Relaxed structures: Ni(001) on MgWO4(010) (wolframite structure)

The metal film is strained to fit the substrate, and the learned potential PET-MAD placed it. DFT then relaxed the substrate's upper half and the film's two nearest planes, with the rest of the film rigid.

The interface (16 Mg, 60 Ni, 64 O and 16 W atoms), relaxed in r2SCAN+rVV10:
156
Lattice="-9.8211 0 0 -4.8342 -9.3366 0 0 0 28.127" pbc="T T F"
O -11.848 -8.118 5.506
O -6.937 -8.118 5.506
O -10.111 -5.864 5.5
O -5.2 -5.864 5.5
O -6.975 -3.45 5.506
O -2.065 -3.45 5.506
O -10.149 -1.196 5.5
O -5.238 -1.196 5.5
Mg -13.415 -9.325 6.029
Mg -8.504 -9.325 6.029
Mg -8.542 -4.656 6.029
Mg -3.632 -4.656 6.029
W -10.98 -6.986 6.571
W -6.07 -6.986 6.571
W -11.018 -2.318 6.571
W -6.108 -2.318 6.571
O -9.471 -8.025 7.076
O -4.56 -8.025 7.076
O -12.495 -5.964 7.076
O -7.585 -5.964 7.076
O -9.509 -3.357 7.076
O -4.599 -3.357 7.076
O -7.623 -1.295 7.076
O -2.712 -1.295 7.076
O -11.914 -8.019 8.265
O -7.003 -8.019 8.265
O -10.065 -5.981 8.261
O -5.154 -5.981 8.261
O -7.042 -3.351 8.265
O -2.131 -3.351 8.265
O -10.103 -1.312 8.261
O -5.192 -1.312 8.261
W -13.444 -7.005 8.715
W -8.533 -7.005 8.715
W -8.571 -2.337 8.715
W -3.661 -2.337 8.715
Mg -11.011 -4.668 9.537
Mg -6.1 -4.668 9.537
Mg -6.138 0 9.537
Mg -1.228 0 9.537
O -9.269 -8.203 9.819
O -4.358 -8.203 9.819
O -12.714 -5.802 9.819
O -7.804 -5.802 9.819
O -9.307 -3.535 9.819
O -4.396 -3.535 9.819
O -7.842 -1.134 9.819
O -2.931 -1.134 9.819
O -11.736 -8.194 11.19
O -6.815 -8.196 11.185
O -10.253 -5.812 11.187
O -5.353 -5.804 11.205
O -6.852 -3.547 11.199
O -1.942 -3.535 11.192
O -10.284 -1.133 11.192
O -5.385 -1.141 11.18
Mg -8.519 -9.334 11.445
Mg -13.429 -9.326 11.492
Mg -8.549 -4.69 11.473
Mg -3.651 -4.663 11.462
W -10.995 -7 12.299
W -6.103 -6.999 12.309
W -6.1 -2.346 12.293
W -1.211 -2.328 12.291
O -9.47 -8.056 12.728
O -12.522 -5.946 12.739
O -9.492 -3.377 12.725
O -4.553 -3.336 12.745
O -7.647 -1.325 12.748
O -2.753 -1.309 12.7
O -4.559 -8.01 12.778
O -7.642 -6.011 12.768
O -7.013 -8.084 13.925
O -11.945 -8.02 13.916
O -10.073 -6.009 13.942
O -5.173 -5.927 13.947
O -6.999 -3.382 13.939
O -10.117 -1.326 13.932
O -5.224 -1.298 13.924
O -2.1 -3.314 13.964
W -8.576 -2.391 14.328
W -8.584 -7.12 14.392
W -3.618 -6.925 14.368
W -3.64 -2.261 14.363
Mg -6.279 -0.059 15.045
Mg -5.97 -9.302 15.103
Mg -10.965 -4.654 15.084
Mg -6.107 -4.668 15.174
O -2.905 -1.006 15.437
O -9.484 -8.19 15.546
O -7.71 -6.045 15.549
O -12.594 -5.838 15.546
O -9.286 -3.581 15.49
O -4.408 -3.399 15.539
O -7.864 -1.229 15.526
O -4.412 -8.018 15.579
Ni -3.081 -0.407 17.296
Ni -10.167 -8.747 17.398
Ni -5.058 -7.697 17.415
Ni -7.238 -6.723 17.36
Ni -11.943 -5.662 17.408
Ni -8.994 -3.834 17.414
Ni -3.821 -2.807 17.401
Ni -8.336 -1.257 17.436
Ni -12.492 -8.197 17.559
Ni -9.643 -6.268 17.579
Ni -4.503 -5.191 17.584
Ni -11.297 -3.216 17.62
Ni -6.03 -1.918 17.588
Ni -6.682 -4.383 17.711
Ni -0.812 -0.775 17.684
Ni -6.522 -8.504 19.142
Ni -8.747 -7.878 19.138
Ni -13.996 -9.128 19.216
Ni -11.074 -7.242 19.188
Ni -3.565 -6.668 19.19
Ni -5.871 -6.087 19.217
Ni -8.178 -5.379 19.215
Ni -10.47 -4.782 19.192
Ni -2.945 -4.191 19.204
Ni -5.21 -3.496 19.241
Ni -7.535 -2.843 19.204
Ni -9.792 -2.301 19.211
Ni -2.334 -1.707 19.203
Ni -4.561 -1.001 19.165
Ni -6.838 -0.357 19.177
Ni -10.253 -8.817 20.93
Ni -12.55 -8.194 20.93
Ni -5.025 -7.572 20.93
Ni -7.322 -6.95 20.93
Ni -9.619 -6.327 20.93
Ni -11.915 -5.705 20.93
Ni -4.391 -5.082 20.93
Ni -6.688 -4.46 20.93
Ni -8.984 -3.837 20.93
Ni -11.281 -3.215 20.93
Ni -3.757 -2.593 20.93
Ni -6.053 -1.97 20.93
Ni -8.35 -1.348 20.93
Ni -0.825 -0.725 20.93
Ni -3.122 -0.103 20.93
Ni -14.015 -9.128 22.664
Ni -6.491 -8.506 22.664
Ni -8.787 -7.883 22.664
Ni -11.084 -7.261 22.664
Ni -3.56 -6.638 22.664
Ni -5.856 -6.016 22.664
Ni -8.153 -5.394 22.664
Ni -10.45 -4.771 22.664
Ni -2.925 -4.149 22.664
Ni -5.222 -3.526 22.664
Ni -7.519 -2.904 22.664
Ni -9.815 -2.281 22.664
Ni -2.291 -1.659 22.664
Ni -4.588 -1.036 22.664
Ni -6.884 -0.414 22.664

The substrate's slab alone (16 Mg, 64 O and 16 W atoms), relaxed in r2SCAN+rVV10:
96
Lattice="-9.8211 0 0 -4.8342 -9.3366 0 0 0 28.127" pbc="T T F"
O -11.848 -8.118 5.506
O -6.937 -8.118 5.506
O -10.111 -5.864 5.5
O -5.2 -5.864 5.5
O -6.975 -3.45 5.506
O -2.065 -3.45 5.506
O -10.149 -1.196 5.5
O -5.238 -1.196 5.5
Mg -13.415 -9.325 6.029
Mg -8.504 -9.325 6.029
Mg -8.542 -4.656 6.029
Mg -3.632 -4.656 6.029
W -10.98 -6.986 6.571
W -6.07 -6.986 6.571
W -11.018 -2.318 6.571
W -6.108 -2.318 6.571
O -9.471 -8.025 7.076
O -4.56 -8.025 7.076
O -12.495 -5.964 7.076
O -7.585 -5.964 7.076
O -9.509 -3.357 7.076
O -4.599 -3.357 7.076
O -7.623 -1.295 7.076
O -2.712 -1.295 7.076
O -11.914 -8.019 8.265
O -7.003 -8.019 8.265
O -10.065 -5.981 8.261
O -5.154 -5.981 8.261
O -7.042 -3.351 8.265
O -2.131 -3.351 8.265
O -10.103 -1.312 8.261
O -5.192 -1.312 8.261
W -13.444 -7.005 8.715
W -8.533 -7.005 8.715
W -8.571 -2.337 8.715
W -3.661 -2.337 8.715
Mg -11.011 -4.668 9.537
Mg -6.1 -4.668 9.537
Mg -6.138 0 9.537
Mg -1.228 0 9.537
O -9.269 -8.203 9.819
O -4.358 -8.203 9.819
O -12.714 -5.802 9.819
O -7.804 -5.802 9.819
O -9.307 -3.535 9.819
O -4.396 -3.535 9.819
O -7.842 -1.134 9.819
O -2.931 -1.134 9.819
O -11.724 -8.203 11.195
O -6.813 -8.203 11.195
O -10.259 -5.802 11.195
O -5.348 -5.802 11.195
O -6.852 -3.535 11.195
O -1.941 -3.535 11.195
O -10.297 -1.133 11.195
O -5.387 -1.133 11.195
Mg -8.555 -4.668 11.476
Mg -3.645 -4.668 11.476
Mg -8.594 0 11.476
Mg -3.683 0 11.476
W -10.992 -7.001 12.298
W -6.082 -7.001 12.298
W -6.12 -2.333 12.298
W -1.209 -2.333 12.298
O -9.461 -8.023 12.75
O -4.55 -8.023 12.75
O -12.522 -5.984 12.748
O -7.612 -5.984 12.748
O -9.499 -3.355 12.75
O -4.589 -3.355 12.75
O -7.65 -1.316 12.748
O -2.739 -1.316 12.748
O -11.939 -8.037 13.937
O -7.028 -8.037 13.937
O -10.05 -5.976 13.936
O -5.14 -5.976 13.936
O -7.066 -3.369 13.937
O -2.156 -3.369 13.937
O -10.088 -1.308 13.936
O -5.178 -1.308 13.936
W -8.541 -7.011 14.442
W -3.63 -7.011 14.442
W -8.579 -2.343 14.442
W -3.668 -2.343 14.442
Mg -11.016 -4.675 14.98
Mg -6.106 -4.675 14.98
Mg -6.144 -0.006 14.98
Mg -1.233 -0.006 14.98
O -9.41 -8.135 15.508
O -4.499 -8.135 15.508
O -12.583 -5.882 15.505
O -7.672 -5.882 15.505
O -9.448 -3.467 15.508
O -4.538 -3.467 15.508
O -7.711 -1.214 15.505
O -2.8 -1.214 15.505

The strained film alone (60 Ni atoms), relaxed in r2SCAN+rVV10:
60
Lattice="-9.8211 0 0 -4.8342 -9.3366 0 0 0 28.127" pbc="T T F"
Ni -10.898 -9.1 17.876
Ni -13.194 -8.477 17.876
Ni -5.67 -7.855 17.876
Ni -7.967 -7.233 17.876
Ni -10.263 -6.61 17.876
Ni -12.56 -5.988 17.876
Ni -5.036 -5.365 17.876
Ni -7.332 -4.743 17.876
Ni -9.629 -4.121 17.876
Ni -2.105 -3.498 17.876
Ni -4.401 -2.876 17.876
Ni -6.698 -2.253 17.876
Ni -8.995 -1.631 17.876
Ni -1.47 -1.008 17.876
Ni -3.767 -0.386 17.876
Ni -7.135 -8.789 19.524
Ni -9.432 -8.166 19.524
Ni -11.729 -7.544 19.524
Ni -4.204 -6.922 19.524
Ni -6.501 -6.299 19.524
Ni -8.798 -5.677 19.524
Ni -11.094 -5.054 19.524
Ni -3.57 -4.432 19.524
Ni -5.866 -3.809 19.524
Ni -8.163 -3.187 19.524
Ni -10.46 -2.565 19.524
Ni -2.935 -1.942 19.524
Ni -5.232 -1.32 19.524
Ni -7.529 -0.697 19.524
Ni -9.825 -0.075 19.524
Ni -10.898 -9.101 21.269
Ni -13.195 -8.479 21.269
Ni -5.67 -7.856 21.269
Ni -7.967 -7.234 21.269
Ni -10.264 -6.612 21.269
Ni -12.561 -5.989 21.269
Ni -5.036 -5.367 21.269
Ni -7.333 -4.744 21.269
Ni -9.629 -4.122 21.269
Ni -2.105 -3.499 21.269
Ni -4.402 -2.877 21.269
Ni -6.698 -2.254 21.269
Ni -8.995 -1.632 21.269
Ni -1.471 -1.01 21.269
Ni -3.767 -0.387 21.269
Ni -7.136 -8.79 23.003
Ni -9.433 -8.168 23.003
Ni -11.729 -7.545 23.003
Ni -4.205 -6.923 23.003
Ni -6.502 -6.3 23.003
Ni -8.798 -5.678 23.003
Ni -11.095 -5.055 23.003
Ni -3.57 -4.433 23.003
Ni -5.867 -3.811 23.003
Ni -8.164 -3.188 23.003
Ni -10.461 -2.566 23.003
Ni -2.936 -1.943 23.003
Ni -5.233 -1.321 23.003
Ni -7.529 -0.698 23.003
Ni -9.826 -0.076 23.003
